Relaxed structures: K2AlH5

In K2AlH5, every Al atom was replaced by Ga or In. Each began in the structure of K2AlH5, and the atoms and the lattice relaxed within its symmetry.

K2AlH5 (P4/mmm), relaxed in N12 (VASP):
{"group": "P4/mmm", "cell": {"a": 5.795, "c": 3.599}, "sites": [["Al", "1a", 0, 0, 0], ["H", "1b", 0, 0, 0.5], ["H", "4j", 0.2093, 0.2093, 0], ["K", "2e", 0, 0.5, 0.5]]}

K2AlH5 (P4/mmm), relaxed in PBEsol+D3(BJ) (GPAW):
{"group": "P4/mmm", "cell": {"a": 5.617, "c": 3.579}, "sites": [["Al", "1a", 0, 0, 0], ["H", "1b", 0, 0, 0.5], ["H", "4j", 0.2185, 0.2185, 0], ["K", "2e", 0, 0.5, 0.5]]}

K2AlH5 (P4/mmm), relaxed in MS2 (GPAW):
{"group": "P4/mmm", "cell": {"a": 5.815, "c": 3.613}, "sites": [["Al", "1a", 0, 0, 0], ["H", "1b", 0, 0, 0.5], ["H", "4j", 0.2106, 0.2106, 0], ["K", "2e", 0, 0.5, 0.5]]}

K2AlH5 (P4/mmm), relaxed in HISS (our DFT code):
{"group": "P4/mmm", "cell": {"a": 5.831, "c": 3.609}, "sites": [["Al", "1a", 0, 0, 0], ["H", "1b", 0, 0, 0.5], ["H", "4j", 0.2091, 0.2091, 0], ["K", "2e", 0, 0.5, 0.5]]}

K2GaH5 (P4/mmm), relaxed in N12 (VASP):
{"group": "P4/mmm", "cell": {"a": 5.774, "c": 3.639}, "sites": [["Ga", "1a", 0, 0, 0], ["H", "1b", 0, 0, 0.5], ["H", "4j", 0.2118, 0.2118, 0], ["K", "2e", 0, 0.5, 0.5]]}

K2GaH5 (P4/mmm), relaxed in PBEsol+D3(BJ) (GPAW):
{"group": "P4/mmm", "cell": {"a": 5.565, "c": 3.636}, "sites": [["Ga", "1a", 0, 0, 0], ["H", "1b", 0, 0, 0.5], ["H", "4j", 0.2243, 0.2243, 0], ["K", "2e", 0, 0.5, 0.5]]}

K2GaH5 (P4/mmm), relaxed in MS2 (GPAW):
{"group": "P4/mmm", "cell": {"a": 5.776, "c": 3.68}, "sites": [["Ga", "1a", 0, 0, 0], ["H", "1b", 0, 0, 0.5], ["H", "4j", 0.2161, 0.2161, 0], ["K", "2e", 0, 0.5, 0.5]]}

K2GaH5 (P4/mmm), relaxed in HISS (our DFT code):
{"group": "P4/mmm", "cell": {"a": 5.784, "c": 3.664}, "sites": [["Ga", "1a", 0, 0, 0], ["H", "1b", 0, 0, 0.5], ["H", "4j", 0.2116, 0.2116, 0], ["K", "2e", 0, 0.5, 0.5]]}

K2InH5 (P4/mmm), relaxed in N12 (VASP):
{"group": "P4/mmm", "cell": {"a": 6.018, "c": 3.889}, "sites": [["H", "1b", 0, 0, 0.5], ["H", "4j", 0.2248, 0.2248, 0], ["In", "1a", 0, 0, 0], ["K", "2e", 0, 0.5, 0.5]]}

K2InH5 (P4/mmm), relaxed in PBEsol+D3(BJ) (GPAW):
{"group": "P4/mmm", "cell": {"a": 5.753, "c": 3.852}, "sites": [["H", "1b", 0, 0, 0.5], ["H", "4j", 0.2356, 0.2356, 0], ["In", "1a", 0, 0, 0], ["K", "2e", 0, 0.5, 0.5]]}

K2InH5 (P4/mmm), relaxed in MS2 (GPAW):
{"group": "P4/mmm", "cell": {"a": 6.002, "c": 3.899}, "sites": [["H", "1b", 0, 0, 0.5], ["H", "4j", 0.2266, 0.2266, 0], ["In", "1a", 0, 0, 0], ["K", "2e", 0, 0.5, 0.5]]}

K2InH5 (P4/mmm), relaxed in HISS (our DFT code):
{"group": "P4/mmm", "cell": {"a": 6.043, "c": 3.905}, "sites": [["H", "1b", 0, 0, 0.5], ["H", "4j", 0.2239, 0.2239, 0], ["In", "1a", 0, 0, 0], ["K", "2e", 0, 0.5, 0.5]]}

K2GaH5 (P4/mmm), held on the lattice of K2AlH5, relaxed in HSE06 (our DFT code):
{"group": "P4/mmm", "cell": {"a": 5.854, "c": 3.629}, "sites": [["Ga", "1a", 0, 0, 0], ["H", "1b", 0, 0, 0.5], ["H", "4j", 0.2114, 0.2114, 0], ["K", "2e", 0, 0.5, 0.5]]}

K2GaH5 (P4/mmm), held on the lattice of K2AlH5, relaxed in PBEsol (ABINIT):
{"group": "P4/mmm", "cell": {"a": 5.77, "c": 3.611}, "sites": [["Ga", "1a", 0, 0, 0], ["H", "1b", 0, 0, 0.5], ["H", "4j", 0.2144, 0.2144, 0], ["K", "2e", 0, 0.5, 0.5]]}

K2GaH5 (P4/mmm), held on the lattice of K2AlH5, relaxed in r2SCAN (our DFT code):
{"group": "P4/mmm", "cell": {"a": 5.838, "c": 3.616}, "sites": [["Ga", "1a", 0, 0, 0], ["H", "1b", 0, 0, 0.5], ["H", "4j", 0.211, 0.211, 0], ["K", "2e", 0, 0.5, 0.5]]}

K2GaH5 (P4/mmm), held on the lattice of K2AlH5, relaxed in N12 (VASP):
{"group": "P4/mmm", "cell": {"a": 5.795, "c": 3.599}, "sites": [["Ga", "1a", 0, 0, 0], ["H", "1b", 0, 0, 0.5], ["H", "4j", 0.2113, 0.2113, 0], ["K", "2e", 0, 0.5, 0.5]]}

K2GaH5 (P4/mmm), held on the lattice of K2AlH5, relaxed in PBEsol+D3(BJ) (GPAW):
{"group": "P4/mmm", "cell": {"a": 5.617, "c": 3.579}, "sites": [["Ga", "1a", 0, 0, 0], ["H", "1b", 0, 0, 0.5], ["H", "4j", 0.2227, 0.2227, 0], ["K", "2e", 0, 0.5, 0.5]]}

K2GaH5 (P4/mmm), held on the lattice of K2AlH5, relaxed in MS2 (GPAW):
{"group": "P4/mmm", "cell": {"a": 5.815, "c": 3.613}, "sites": [["Ga", "1a", 0, 0, 0], ["H", "1b", 0, 0, 0.5], ["H", "4j", 0.2151, 0.2151, 0], ["K", "2e", 0, 0.5, 0.5]]}

K2GaH5 (P4/mmm), held on the lattice of K2AlH5, relaxed in HISS (our DFT code):
{"group": "P4/mmm", "cell": {"a": 5.831, "c": 3.609}, "sites": [["Ga", "1a", 0, 0, 0], ["H", "1b", 0, 0, 0.5], ["H", "4j", 0.2105, 0.2105, 0], ["K", "2e", 0, 0.5, 0.5]]}

K2GaH5 (P4/mmm), held on the lattice of K2AlH5, relaxed in LDA (CP2K):
{"group": "P4/mmm", "cell": {"a": 5.574, "c": 3.516}, "sites": [["Ga", "1a", 0, 0, 0], ["H", "1b", 0, 0, 0.5], ["H", "4j", 0.219, 0.219, 0], ["K", "2e", 0, 0.5, 0.5]]}
